Relaxed point defects in Pt2RhSnBi2 (P-3m1)

Each is one defect in a periodic cell, named by the atoms that it adds and removes. Nearby atoms may have rearranged, and its site needn't be the most stable one. Unless it was free, the lattice is the bulk crystal's, which may come from another functional.

One Pt vacancy (Bi28Pt27Rh14Sn14), relaxed in r2SCAN+rVV10:
83
Lattice="8.3844 -7.2611 0 2.0961 10.8917 0 10.4805 18.1528 16.7293" pbc="T T T"
Pt 6.327 -3.671 0.006
Pt 4.145 -0.013 0.006
Pt 8.39 0.055 0.007
Bi 8.406 -2.417 1.434
Bi 2.011 1.147 1.419
Bi 6.273 1.22 1.442
Bi 10.473 1.31 1.422
Bi 4.193 4.837 1.38
Bi 8.477 4.785 1.421
Bi 6.288 8.447 1.436
Pt 8.411 -0.001 2.856
Pt 2.129 3.581 2.852
Pt 10.484 3.623 2.908
Pt 6.304 3.677 2.852
Pt 4.134 7.244 2.85
Pt 8.378 7.223 2.851
Pt 6.265 10.905 2.856
Sn 10.473 -1.214 4.23
Sn 6.287 6.056 4.226
Sn 8.383 9.678 4.217
Sn 6.292 13.31 4.228
Sn 8.378 2.419 4.258
Sn 10.478 6.056 4.258
Sn 4.193 9.673 4.262
Rh 4.206 7.262 5.548
Rh 12.564 7.283 5.548
Rh 6.284 3.627 5.552
Rh 10.475 3.646 5.605
Rh 8.376 7.274 5.551
Rh 6.295 10.899 5.552
Rh 10.481 10.885 5.552
Bi 8.374 4.848 6.894
Bi 12.585 4.853 6.887
Bi 6.29 8.478 6.892
Bi 10.477 8.476 6.896
Bi 8.385 12.1 6.89
Bi 12.58 12.099 6.884
Bi 6.289 15.734 6.888
Pt 8.382 7.265 8.353
Pt 12.584 7.268 8.365
Pt 6.286 10.889 8.368
Pt 10.481 10.892 8.365
Pt 14.675 10.895 8.361
Pt 8.377 14.516 8.364
Pt 12.579 14.519 8.376
Bi 14.672 6.049 9.841
Bi 8.381 9.685 9.845
Bi 12.576 9.684 9.839
Bi 10.485 13.308 9.833
Bi 14.671 13.305 9.837
Bi 8.376 16.93 9.842
Bi 12.587 16.936 9.835
Rh 10.486 18.137 11.124
Rh 10.48 10.898 11.177
Rh 14.666 10.884 11.177
Rh 8.397 14.5 11.181
Rh 12.585 14.509 11.178
Rh 16.755 14.521 11.181
Rh 14.677 18.157 11.178
Sn 14.669 8.473 12.502
Sn 12.579 12.105 12.512
Sn 16.769 12.11 12.467
Sn 10.483 15.727 12.471
Sn 14.674 15.728 12.503
Sn 12.583 19.364 12.471
Sn 10.488 22.997 12.499
Pt 10.477 18.16 13.821
Pt 14.696 10.879 13.873
Pt 16.827 14.539 13.879
Pt 12.583 14.561 13.879
Pt 14.657 18.107 13.878
Pt 18.832 18.202 13.877
Pt 12.55 21.784 13.873
Bi 14.673 13.337 15.294
Bi 16.768 16.946 15.35
Bi 12.484 16.998 15.308
Bi 10.488 20.474 15.308
Bi 14.688 20.564 15.287
Bi 18.95 20.637 15.31
Bi 12.555 24.201 15.295
Pt 12.571 21.729 16.723
Pt 16.816 21.796 16.723
Pt 14.634 25.455 16.723
